Relaxed structures from a DFT study of CHF3 adsorbed on Mo(110), with half a layer of O in threefold hollows (2×1)

They can include metastable forms and reference structures, such as a clean host or a free molecule. Learned potentials proposed many of the starting structures, and made any amorphous part.

A slab (CF3HMo64O8), relaxed in r2SCAN+rVV10 with the first 32 atoms held:
77
Lattice="10.8912 0 0 -3.6304 10.2683 0 0 0 25" pbc="T T F"
Mo 0.908 1.284 5
Mo 3.63 1.284 5
Mo 6.353 1.284 5
Mo 9.076 1.284 5
Mo 0 3.851 5
Mo 2.723 3.851 5
Mo 5.446 3.851 5
Mo 8.168 3.851 5
Mo -0.908 6.418 5
Mo 1.815 6.418 5
Mo 4.538 6.418 5
Mo 7.261 6.418 5
Mo -1.815 8.985 5
Mo 0.908 8.985 5
Mo 3.63 8.985 5
Mo 6.353 8.985 5
Mo 0 0 7.223
Mo 2.723 0 7.223
Mo 5.446 0 7.223
Mo 8.168 0 7.223
Mo -0.908 2.567 7.223
Mo 1.815 2.567 7.223
Mo 4.538 2.567 7.223
Mo 7.261 2.567 7.223
Mo -1.815 5.134 7.223
Mo 0.908 5.134 7.223
Mo 3.63 5.134 7.223
Mo 6.353 5.134 7.223
Mo -2.723 7.701 7.223
Mo 0 7.701 7.223
Mo 2.723 7.701 7.223
Mo 5.446 7.701 7.223
Mo 3.612 1.297 9.431
Mo 9.057 1.298 9.431
Mo 2.705 3.866 9.431
Mo 8.149 3.864 9.43
Mo 1.796 6.433 9.43
Mo 7.242 6.433 9.429
Mo 0.889 8.999 9.43
Mo 6.334 9 9.43
Mo 0.904 1.291 9.485
Mo 6.347 1.292 9.486
Mo -0.005 3.858 9.484
Mo 5.439 3.858 9.486
Mo -0.913 6.425 9.484
Mo 4.531 6.425 9.486
Mo -1.82 8.992 9.484
Mo 3.625 8.993 9.485
Mo 5.337 0.079 11.633
Mo 10.78 0.077 11.632
Mo 4.428 2.643 11.632
Mo 9.87 2.646 11.632
Mo 3.517 5.217 11.631
Mo 8.965 5.214 11.631
Mo 2.614 7.783 11.63
Mo 8.059 7.781 11.63
Mo 1.831 2.537 11.693
Mo 7.28 2.538 11.7
Mo 0.922 5.105 11.694
Mo 6.374 5.105 11.693
Mo 0.019 7.671 11.699
Mo 5.464 7.671 11.699
Mo -0.889 10.237 11.697
Mo 4.556 10.239 11.701
O 1.304 0.914 12.806
O 6.747 0.915 12.815
O 0.399 3.482 12.806
O 5.847 3.486 12.82
O -0.513 6.048 12.81
O 4.946 6.046 12.817
O -1.42 8.615 12.81
O 4.026 8.614 12.813
F 3.578 2.695 14.702
F 2.904 4.761 14.661
H 4.827 4.25 14.939
C 3.819 3.927 15.198
F 3.626 3.89 16.512

A slab (CF3HMo64O8), relaxed in r2SCAN+rVV10 with the first 32 atoms held:
77
Lattice="10.8912 0 0 -3.6304 10.2683 0 0 0 25" pbc="T T F"
Mo 0.908 1.284 5
Mo 3.63 1.284 5
Mo 6.353 1.284 5
Mo 9.076 1.284 5
Mo 0 3.851 5
Mo 2.723 3.851 5
Mo 5.446 3.851 5
Mo 8.168 3.851 5
Mo -0.908 6.418 5
Mo 1.815 6.418 5
Mo 4.538 6.418 5
Mo 7.261 6.418 5
Mo -1.815 8.985 5
Mo 0.908 8.985 5
Mo 3.63 8.985 5
Mo 6.353 8.985 5
Mo 0 0 7.223
Mo 2.723 0 7.223
Mo 5.446 0 7.223
Mo 8.168 0 7.223
Mo -0.908 2.567 7.223
Mo 1.815 2.567 7.223
Mo 4.538 2.567 7.223
Mo 7.261 2.567 7.223
Mo -1.815 5.134 7.223
Mo 0.908 5.134 7.223
Mo 3.63 5.134 7.223
Mo 6.353 5.134 7.223
Mo -2.723 7.701 7.223
Mo 0 7.701 7.223
Mo 2.723 7.701 7.223
Mo 5.446 7.701 7.223
Mo 3.611 1.298 9.43
Mo 9.057 1.299 9.431
Mo 2.705 3.864 9.431
Mo 8.149 3.865 9.431
Mo 1.797 6.433 9.431
Mo 7.242 6.431 9.43
Mo 0.888 9 9.43
Mo 6.335 9 9.429
Mo 0.902 1.291 9.484
Mo 6.348 1.292 9.485
Mo -0.004 3.858 9.485
Mo 5.439 3.859 9.486
Mo -0.912 6.425 9.484
Mo 4.531 6.425 9.486
Mo -1.821 8.992 9.483
Mo 3.624 8.992 9.486
Mo 5.337 0.082 11.63
Mo 10.782 0.08 11.63
Mo 4.429 2.646 11.633
Mo 9.873 2.644 11.632
Mo 3.521 5.21 11.633
Mo 8.963 5.213 11.631
Mo 2.61 7.784 11.631
Mo 8.057 7.781 11.631
Mo 1.834 2.536 11.697
Mo 7.279 2.537 11.701
Mo 0.924 5.104 11.693
Mo 6.373 5.104 11.7
Mo 0.014 7.672 11.694
Mo 5.466 7.673 11.693
Mo -0.889 10.239 11.699
Mo 4.557 10.238 11.699
O 1.302 0.914 12.81
O 6.749 0.913 12.813
O 0.397 3.482 12.807
O 5.84 3.482 12.815
O -0.509 6.049 12.806
O 4.941 6.054 12.819
O -1.421 8.615 12.81
O 4.038 8.613 12.817
F 2.689 5.275 14.706
F 1.993 7.333 14.664
H 3.924 6.843 14.926
C 2.922 6.511 15.196
F 2.741 6.476 16.512

A slab (CF3HMo64O8), relaxed in r2SCAN+rVV10 with the first 32 atoms held:
77
Lattice="10.8912 0 0 -3.6304 10.2683 0 0 0 25" pbc="T T F"
Mo 0.908 1.284 5
Mo 3.63 1.284 5
Mo 6.353 1.284 5
Mo 9.076 1.284 5
Mo 0 3.851 5
Mo 2.723 3.851 5
Mo 5.446 3.851 5
Mo 8.168 3.851 5
Mo -0.908 6.418 5
Mo 1.815 6.418 5
Mo 4.538 6.418 5
Mo 7.261 6.418 5
Mo -1.815 8.985 5
Mo 0.908 8.985 5
Mo 3.63 8.985 5
Mo 6.353 8.985 5
Mo 0 0 7.223
Mo 2.723 0 7.223
Mo 5.446 0 7.223
Mo 8.168 0 7.223
Mo -0.908 2.567 7.223
Mo 1.815 2.567 7.223
Mo 4.538 2.567 7.223
Mo 7.261 2.567 7.223
Mo -1.815 5.134 7.223
Mo 0.908 5.134 7.223
Mo 3.63 5.134 7.223
Mo 6.353 5.134 7.223
Mo -2.723 7.701 7.223
Mo 0 7.701 7.223
Mo 2.723 7.701 7.223
Mo 5.446 7.701 7.223
Mo 3.612 1.298 9.429
Mo 9.058 1.297 9.432
Mo 2.704 3.867 9.429
Mo 8.15 3.865 9.431
Mo 1.795 6.433 9.432
Mo 7.242 6.43 9.429
Mo 0.888 8.998 9.43
Mo 6.335 9.001 9.432
Mo 0.9 1.29 9.487
Mo 6.348 1.291 9.484
Mo -0.006 3.859 9.484
Mo 5.44 3.858 9.484
Mo -0.914 6.426 9.486
Mo 4.534 6.426 9.484
Mo -1.822 8.993 9.485
Mo 3.625 8.992 9.484
Mo 5.332 0.079 11.632
Mo 10.775 0.073 11.644
Mo 4.43 2.648 11.629
Mo 9.876 2.647 11.63
Mo 3.52 5.213 11.63
Mo 8.967 5.213 11.634
Mo 2.609 7.781 11.632
Mo 8.06 7.776 11.625
Mo 1.836 2.542 11.694
Mo 7.28 2.537 11.699
Mo 0.925 5.107 11.7
Mo 6.372 5.103 11.698
Mo 0.016 7.674 11.703
Mo 5.463 7.669 11.693
Mo -0.889 10.239 11.691
Mo 4.55 10.238 11.694
O 1.324 0.925 12.812
O 6.747 0.913 12.809
O 0.397 3.482 12.809
O 5.84 3.481 12.81
O -0.514 6.05 12.814
O 4.933 6.047 12.807
O -1.426 8.62 12.823
O 4.03 8.615 12.806
F 6.725 9.66 14.452
H -2.219 9.828 14.92
C -3.202 9.982 15.362
F 0.238 0.983 15.715
F 7.5 9.204 16.427

A slab (CF3HMo64O8), relaxed in rev-vdW-DF2 with the first 32 atoms held:
77
Lattice="10.9054 0 0 -3.6351 10.2817 0 0 0 25.0325" pbc="T T F"
Mo 0.909 1.286 5.006
Mo 3.635 1.286 5.006
Mo 6.361 1.286 5.006
Mo 9.088 1.286 5.006
Mo 0 3.856 5.006
Mo 2.727 3.856 5.006
Mo 5.453 3.856 5.006
Mo 8.179 3.856 5.006
Mo -0.909 6.426 5.006
Mo 1.817 6.426 5.006
Mo 4.544 6.426 5.006
Mo 7.27 6.426 5.006
Mo -1.817 8.997 5.006
Mo 0.909 8.997 5.006
Mo 3.635 8.997 5.006
Mo 6.361 8.997 5.006
Mo 0 0 7.232
Mo 2.727 0 7.232
Mo 5.453 0 7.232
Mo 8.179 0 7.232
Mo -0.909 2.57 7.232
Mo 1.817 2.57 7.232
Mo 4.544 2.57 7.232
Mo 7.27 2.57 7.232
Mo -1.817 5.141 7.232
Mo 0.909 5.141 7.232
Mo 3.635 5.141 7.232
Mo 6.361 5.141 7.232
Mo -2.727 7.711 7.232
Mo 0 7.711 7.232
Mo 2.727 7.711 7.232
Mo 5.453 7.711 7.232
Mo 3.615 1.3 9.441
Mo 9.067 1.301 9.442
Mo 2.706 3.871 9.441
Mo 8.159 3.87 9.441
Mo 1.797 6.442 9.441
Mo 7.25 6.442 9.44
Mo 0.889 9.012 9.441
Mo 6.341 9.012 9.441
Mo 0.903 1.293 9.497
Mo 6.354 1.294 9.498
Mo -0.007 3.864 9.496
Mo 5.445 3.863 9.498
Mo -0.916 6.434 9.496
Mo 4.536 6.434 9.497
Mo -1.824 9.005 9.496
Mo 3.628 9.005 9.497
Mo 5.34 0.087 11.648
Mo 10.791 0.085 11.647
Mo 4.431 2.655 11.645
Mo 9.881 2.657 11.647
Mo 3.52 5.231 11.644
Mo 8.974 5.228 11.646
Mo 2.614 7.799 11.646
Mo 8.066 7.798 11.646
Mo 1.827 2.548 11.706
Mo 7.28 2.549 11.71
Mo 0.917 5.119 11.706
Mo 6.373 5.12 11.704
Mo 0.011 7.689 11.708
Mo 5.463 7.689 11.709
Mo -0.898 10.259 11.708
Mo 4.554 10.26 11.71
O 1.308 0.92 12.831
O 6.76 0.921 12.838
O 0.4 3.491 12.83
O 5.855 3.494 12.843
O -0.51 6.061 12.833
O 4.951 6.058 12.839
O -1.419 8.631 12.833
O 4.035 8.631 12.836
F 3.558 2.693 14.911
F 2.897 4.782 14.9
H 4.844 4.249 15.038
C 3.847 3.937 15.376
F 3.76 3.916 16.716

A slab (CF3HMo64O8), relaxed in vdW-DF2 with the first 32 atoms held:
77
Lattice="11.1831 0 0 -3.7277 10.5435 0 0 0 25.67" pbc="T T F"
Mo 0.932 1.318 5.134
Mo 3.727 1.318 5.134
Mo 6.523 1.318 5.134
Mo 9.319 1.318 5.134
Mo 0 3.954 5.134
Mo 2.796 3.954 5.134
Mo 5.592 3.954 5.134
Mo 8.387 3.954 5.134
Mo -0.932 6.59 5.134
Mo 1.864 6.59 5.134
Mo 4.66 6.59 5.134
Mo 7.456 6.59 5.134
Mo -1.864 9.226 5.134
Mo 0.932 9.226 5.134
Mo 3.727 9.226 5.134
Mo 6.523 9.226 5.134
Mo 0 0 7.417
Mo 2.796 0 7.417
Mo 5.592 0 7.417
Mo 8.387 0 7.417
Mo -0.932 2.636 7.417
Mo 1.864 2.636 7.417
Mo 4.66 2.636 7.417
Mo 7.456 2.636 7.417
Mo -1.864 5.272 7.417
Mo 0.932 5.272 7.417
Mo 3.727 5.272 7.417
Mo 6.523 5.272 7.417
Mo -2.796 7.907 7.417
Mo 0 7.907 7.417
Mo 2.796 7.907 7.417
Mo 5.592 7.907 7.417
Mo 0.93 1.326 9.74
Mo 3.707 1.333 9.682
Mo 6.52 1.326 9.742
Mo 9.298 1.334 9.683
Mo -0.003 3.962 9.739
Mo 2.775 3.971 9.683
Mo 5.588 3.961 9.741
Mo 8.366 3.97 9.682
Mo -0.935 6.598 9.739
Mo 1.842 6.607 9.681
Mo 4.655 6.598 9.741
Mo 7.435 6.607 9.681
Mo -1.867 9.233 9.74
Mo 0.911 9.242 9.683
Mo 3.724 9.234 9.741
Mo 6.502 9.243 9.682
Mo 5.461 0.086 11.947
Mo 11.05 0.083 11.945
Mo 4.529 2.717 11.942
Mo 10.117 2.722 11.945
Mo 3.594 5.363 11.942
Mo 9.187 5.357 11.944
Mo 2.666 7.994 11.946
Mo 8.256 7.994 11.944
Mo 1.895 2.598 12.01
Mo 7.486 2.599 12.015
Mo 0.962 5.234 12.01
Mo 6.556 5.235 12.007
Mo 0.032 7.87 12.013
Mo 5.624 7.869 12.014
Mo -0.9 10.505 12.012
Mo 4.691 10.506 12.015
O 1.339 0.929 13.127
O 6.931 0.93 13.135
O 0.409 3.564 13.126
O 6.002 3.57 13.142
O -0.525 6.2 13.13
O 5.077 6.197 13.137
O -1.457 8.836 13.13
O 4.136 8.836 13.133
F 3.773 2.716 15.288
F 3.104 4.83 15.276
H 5.056 4.283 15.386
C 4.077 3.978 15.745
F 4.017 3.966 17.102
